Relaxed crystal structures

TcSb2 (Pnnm), relaxed in r2SCAN:
{"group": "Pnnm", "cell": {"a": 6.119, "b": 6.834, "c": 3.22}, "sites": [["Tc", "2a", 0, 0, 0], ["Sb", "4g", 0.1867, 0.3607, 0]]}

TcSb2 (Pnnm), relaxed in PBEsol:
{"group": "Pnnm", "cell": {"a": 6.105, "b": 6.739, "c": 3.18}, "sites": [["Tc", "2a", 0, 0, 0], ["Sb", "4g", 0.1876, 0.3594, 0]]}

Ba2Pt (P42/mnm), relaxed in r2SCAN:
{"group": "P4_2/mnm", "cell": {"a": 7.509, "c": 4.646}, "sites": [["Ba", "4f", 0.2998, 0.2998, 0], ["Pt", "2a", 0, 0, 0]]}

La2Pt (Pnnm), relaxed in r2SCAN:
{"group": "Pnnm", "cell": {"a": 7.027, "b": 6.881, "c": 4.261}, "sites": [["Pt", "2a", 0, 0, 0], ["La", "4g", 0.2547, 0.3584, 0]]}

La2Ir (P42/mnm), relaxed in r2SCAN:
{"group": "P4_2/mnm", "cell": {"a": 6.85, "c": 4.32}, "sites": [["La", "4f", 0.3068, 0.3068, 0], ["Ir", "2a", 0, 0, 0]]}

La2Rh (Pnnm), relaxed in r2SCAN:
{"group": "Pnnm", "cell": {"a": 6.791, "b": 6.836, "c": 4.268}, "sites": [["Rh", "2a", 0, 0, 0], ["La", "4g", 0.2803, 0.3301, 0]]}

Y2Ir (Pnnm), relaxed in r2SCAN:
{"group": "Pnnm", "cell": {"a": 6.439, "b": 6.497, "c": 4.122}, "sites": [["Ir", "2a", 0, 0, 0], ["Y", "4g", 0.2657, 0.3384, 0]]}

Y2Ir (Pnnm), relaxed in r2SCAN:
{"group": "Pnnm", "cell": {"a": 6.77, "b": 4.814, "c": 4.784}, "sites": [["Ir", "2a", 0, 0, 0], ["Y", "4g", 0.2501, 0.4822, 0]]}

Y2Ru (Pnnm), relaxed in r2SCAN:
{"group": "Pnnm", "cell": {"a": 6.444, "b": 6.225, "c": 4.122}, "sites": [["Ru", "2a", 0, 0, 0], ["Y", "4g", 0.2627, 0.3443, 0]]}

La2Ru (P42/mnm), relaxed in r2SCAN:
{"group": "P4_2/mnm", "cell": {"a": 6.719, "c": 4.264}, "sites": [["La", "4f", 0.3017, 0.3017, 0], ["Ru", "2a", 0, 0, 0]]}

Nd2Ir (Pnnm), relaxed in r2SCAN:
{"group": "Pnnm", "cell": {"a": 6.944, "b": 5.085, "c": 4.844}, "sites": [["Ir", "2a", 0, 0, 0], ["Nd", "4g", 0.2508, 0.4654, 0]]}

La2Rh (Pnma), relaxed in r2SCAN:
{"group": "Pnma", "cell": {"a": 13.596, "b": 4.267, "c": 6.801}, "sites": [["La", "4c", 0.0079, 0.25, 0.2407], ["La", "4c", 0.2416, 0.25, 0.9197], ["Rh", "4c", 0.3726, 0.25, 0.5898]]}
